Relaxed structures: P-43m Cu3VSe4(110) on I-42d CuInSe2(110)

2 cells of Cu3VSe4(110) on 2 of CuInSe2(110), with [1-10] along [1-10]; the film is strained by +4.7% and +4.3% in the plane and −3.1% along its normal. The learned potential PET-MAD placed the film on the substrate, for up to three pairs of terminations. DFT then relaxed up to 6 Å on each side of the interface, with the rest of the substrate held and the rest of the film rigid, and the same atoms of each slab alone.

The interface (58 Cu, 22 In, 92 Se and 12 V atoms), relaxed in r2SCAN+rVV10:
184
Lattice="4.7131 6.689 0 -9.4933 6.689 0 0 0 60.48" pbc="T T F"
Se -6.941 7.616 7.634
Se 0.162 7.616 7.634
Se -2.388 4.078 7.801
Se -4.778 10.767 7.801
In -9.012 6.515 8.505
In -1.908 6.515 8.505
Cu -6.826 9.763 8.522
Cu 0.277 9.763 8.522
Cu -6.184 6.815 9.743
Cu 0.919 6.815 9.743
Se -5.91 4.343 9.846
Se 1.193 4.343 9.846
In -1.187 3.265 9.948
In -3.577 9.954 9.948
Se -3.761 7.378 10.078
Se 3.342 7.378 10.078
Se -7.209 7.451 11.847
Se -0.106 7.451 11.847
In -4.744 3.377 11.97
In 2.359 3.377 11.97
Cu -2.399 6.683 11.954
Cu 4.705 6.683 11.954
Se -2.302 4.273 12.104
Se -4.692 10.962 12.104
Se -1.115 0.937 13.895
Se -3.506 7.626 13.895
Cu -1.195 3.345 14.018
In -5.942 6.689 14.018
In 1.161 6.689 14.018
Cu -3.585 10.034 14.018
Se 1.099 4.08 14.142
Se -1.291 10.769 14.142
Se -2.453 4.08 15.94
Se -4.843 10.769 15.94
In 0 0 16.064
Cu -4.747 3.344 16.064
Cu 2.357 3.344 16.064
In -2.39 6.689 16.064
Se -7.057 7.626 16.188
Se 0.046 7.626 16.188
Se -5.862 4.282 17.986
Se 1.241 4.282 17.986
In -1.195 3.345 18.11
Cu -5.942 6.689 18.11
Cu 1.161 6.689 18.11
In -3.585 10.034 18.11
Se -3.648 7.424 18.233
Se 3.455 7.424 18.233
Se -7.199 7.424 20.032
Se -0.096 7.424 20.032
Cu 0 0 20.155
In -4.747 3.344 20.155
In 2.357 3.344 20.155
Cu -2.39 6.689 20.155
Se -2.31 4.282 20.279
Se -4.701 10.971 20.279
Se -1.115 0.937 22.077
Se -3.506 7.626 22.077
Cu -1.195 3.345 22.201
In -5.942 6.689 22.201
In 1.161 6.689 22.201
Cu -3.585 10.034 22.201
Se 1.099 4.08 22.325
Se -1.291 10.769 22.325
Se -2.398 4.098 24.146
Se -4.844 10.799 24.083
In 0.017 0.031 24.242
Cu -4.703 3.393 24.247
In -2.379 6.704 24.247
Cu -7.125 10.045 24.232
Se -7.044 7.653 24.369
Se 0.063 7.662 24.351
Se -5.854 4.454 26.08
Se 1.34 4.312 26.186
Cu 1.245 6.701 26.237
In -3.495 10.005 26.175
In -1.116 3.475 26.355
Se -3.687 7.43 26.392
Se 3.502 7.536 26.401
Cu -6.105 6.877 26.451
Cu -8.894 6.812 27.677
In -4.483 3.225 27.864
Se -0.039 7.416 28.11
Cu -2.328 6.649 28.218
In -6.933 9.88 28.227
Se -4.582 11.173 28.207
Se -2.262 4.292 28.571
Se -6.896 7.388 28.62
Cu -3.577 10.139 30.017
Cu 1.058 6.893 30.053
Se 1.991 4.758 30.341
Se -2.956 7.902 30.272
Se -1.383 4.737 32.121
Se -3.98 11.168 32.106
V 0.758 5.494 32.212
Cu -1.616 7.147 32.19
Se 0.691 7.866 32.151
Se -6.168 8.104 32.159
V -3.988 8.793 32.183
Cu -6.297 10.51 32.274
Se -0.446 1.362 34.038
Cu -0.348 3.787 34.049
Se -5.195 4.704 34.04
Cu 2.022 7.149 34.033
Cu -2.719 10.462 34.035
Se 1.905 4.721 34.102
Cu -5.097 7.133 34.055
Se -2.835 8.031 34.084
V -1.592 2.158 35.933
Cu -3.96 3.818 35.935
Se -1.622 4.504 35.932
V -6.338 5.503 35.933
Cu -8.706 7.162 35.935
Se -6.368 7.849 35.932
Se 0.899 8.082 35.935
Se -3.848 11.426 35.935
Se -0.452 1.358 37.826
Cu -0.355 3.787 37.836
Se -5.199 4.703 37.826
Se 1.902 4.701 37.841
Cu -5.102 7.132 37.836
Cu 2.005 7.131 37.833
Se -2.844 8.045 37.841
Cu -2.741 10.475 37.833
Se -1.458 4.737 39.737
V 0.765 5.503 39.735
Cu -1.603 7.162 39.736
Se 0.735 7.849 39.734
Se -6.204 8.082 39.737
V -3.982 8.847 39.735
Cu -6.35 10.507 39.736
Se -4.012 11.193 39.734
Se -0.454 1.356 41.642
Cu -0.351 3.786 41.635
Se -5.201 4.701 41.642
Se 1.904 4.703 41.628
Cu -5.098 7.131 41.635
Cu 2.001 7.132 41.637
Se -2.842 8.047 41.628
Cu -2.745 10.476 41.637
V -1.592 2.158 43.536
Cu -3.96 3.818 43.538
Se -1.622 4.504 43.535
V -6.338 5.503 43.536
Cu -8.706 7.162 43.538
Se -6.368 7.849 43.535
Se 0.899 8.082 43.538
Se -3.848 11.426 43.538
Se -0.452 1.358 45.429
Cu -0.355 3.787 45.438
Se -5.199 4.703 45.429
Se 1.902 4.701 45.444
Cu -5.102 7.132 45.438
Cu 2.005 7.131 45.436
Se -2.844 8.045 45.444
Cu -2.741 10.475 45.436
Se -1.458 4.737 47.339
V 0.765 5.503 47.337
Cu -1.603 7.162 47.339
Se 0.735 7.849 47.336
Se -6.204 8.082 47.339
V -3.982 8.847 47.337
Cu -6.35 10.507 47.339
Se -4.012 11.193 47.336
Se -0.483 1.339 49.212
Cu -0.327 3.77 49.23
Se -5.23 4.684 49.212
Se 1.907 4.703 49.231
Cu -5.074 7.115 49.23
Se -2.84 8.048 49.231
Cu 1.962 7.134 49.26
Cu -2.785 10.479 49.26
V -1.605 2.149 51.111
Cu -3.964 3.817 51.1
Se -1.632 4.575 51.08
V -6.352 5.493 51.111
Cu -8.71 7.161 51.1
Se -6.379 7.919 51.08
Se 0.958 8.093 51.211
Se -3.789 11.438 51.211
Cu -0.135 3.614 52.532
Cu -4.881 6.959 52.532
Se -0.39 1.392 52.99
Se -5.136 4.737 52.99

The strained slab of P-43m Cu3VSe4(110) alone (36 Cu, 48 Se and 12 V atoms), relaxed in r2SCAN+rVV10:
96
Lattice="4.7131 6.689 0 -9.4933 6.689 0 0 0 35.84" pbc="T T F"
Se 2.046 4.755 6.566
Se -2.7 8.098 6.567
Cu 2.133 7.012 6.849
Cu -2.611 10.355 6.85
Se -1.298 4.837 8.35
Se -6.045 8.182 8.349
V 0.869 5.556 8.449
V -3.877 8.9 8.448
Cu -1.497 7.245 8.474
Se 0.843 7.978 8.473
Cu -6.244 10.59 8.473
Se -3.903 11.322 8.472
Se -0.373 1.439 10.328
Cu -0.303 3.878 10.3
Se -5.119 4.784 10.328
Cu -5.05 7.223 10.299
Cu 2.103 7.182 10.349
Cu -2.644 10.527 10.348
Se 1.975 4.757 10.362
Se -2.772 8.102 10.362
V -1.511 2.238 12.22
Cu -3.879 3.897 12.222
Se -1.541 4.584 12.219
V -6.258 5.582 12.22
Cu -8.626 7.242 12.222
Se -6.288 7.928 12.219
Se 0.98 8.162 12.222
Se -3.767 11.506 12.222
Se -0.371 1.438 14.113
Cu -0.274 3.867 14.123
Se -5.118 4.782 14.113
Se 1.983 4.78 14.128
Cu -5.021 7.211 14.123
Cu 2.086 7.211 14.12
Se -2.764 8.125 14.128
Cu -2.661 10.555 14.12
Se -1.377 4.817 16.024
V 0.846 5.582 16.022
Cu -1.523 7.242 16.023
Se 0.816 7.928 16.021
Se -6.123 8.162 16.024
V -3.901 8.927 16.022
Cu -6.269 10.586 16.023
Se -3.931 11.273 16.021
Se -0.373 1.436 17.929
Cu -0.27 3.866 17.922
Se -5.12 4.78 17.929
Se 1.985 4.782 17.915
Cu -5.017 7.211 17.922
Cu 2.082 7.211 17.924
Se -2.761 8.127 17.915
Cu -2.664 10.556 17.924
V -1.511 2.238 19.823
Cu -3.879 3.897 19.825
Se -1.541 4.584 19.822
V -6.258 5.582 19.823
Cu -8.626 7.242 19.825
Se -6.288 7.928 19.822
Se 0.98 8.162 19.825
Se -3.767 11.506 19.825
Se -0.371 1.438 21.716
Cu -0.274 3.867 21.725
Se -5.118 4.782 21.716
Se 1.983 4.78 21.73
Cu -5.021 7.211 21.725
Cu 2.086 7.211 21.723
Se -2.764 8.125 21.73
Cu -2.661 10.555 21.723
Se -1.377 4.817 23.626
V 0.846 5.582 23.624
Cu -1.523 7.242 23.626
Se 0.816 7.928 23.623
Se -6.123 8.162 23.626
V -3.901 8.927 23.624
Cu -6.269 10.586 23.626
Se -3.931 11.273 23.623
Se -0.402 1.419 25.499
Cu -0.246 3.85 25.517
Se -5.149 4.763 25.499
Se 1.987 4.783 25.518
Cu -4.993 7.194 25.517
Cu 2.043 7.214 25.547
Se -2.759 8.127 25.518
Cu -2.704 10.558 25.547
V -1.524 2.228 27.398
Cu -3.883 3.897 27.387
Se -1.551 4.655 27.367
V -6.271 5.573 27.398
Cu -8.63 7.241 27.387
Se -6.298 7.999 27.367
Se 1.039 8.173 27.498
Se -3.708 11.518 27.498
Cu -0.054 3.694 28.819
Cu -4.801 7.039 28.819
Se -0.309 1.472 29.277
Se -5.056 4.816 29.277
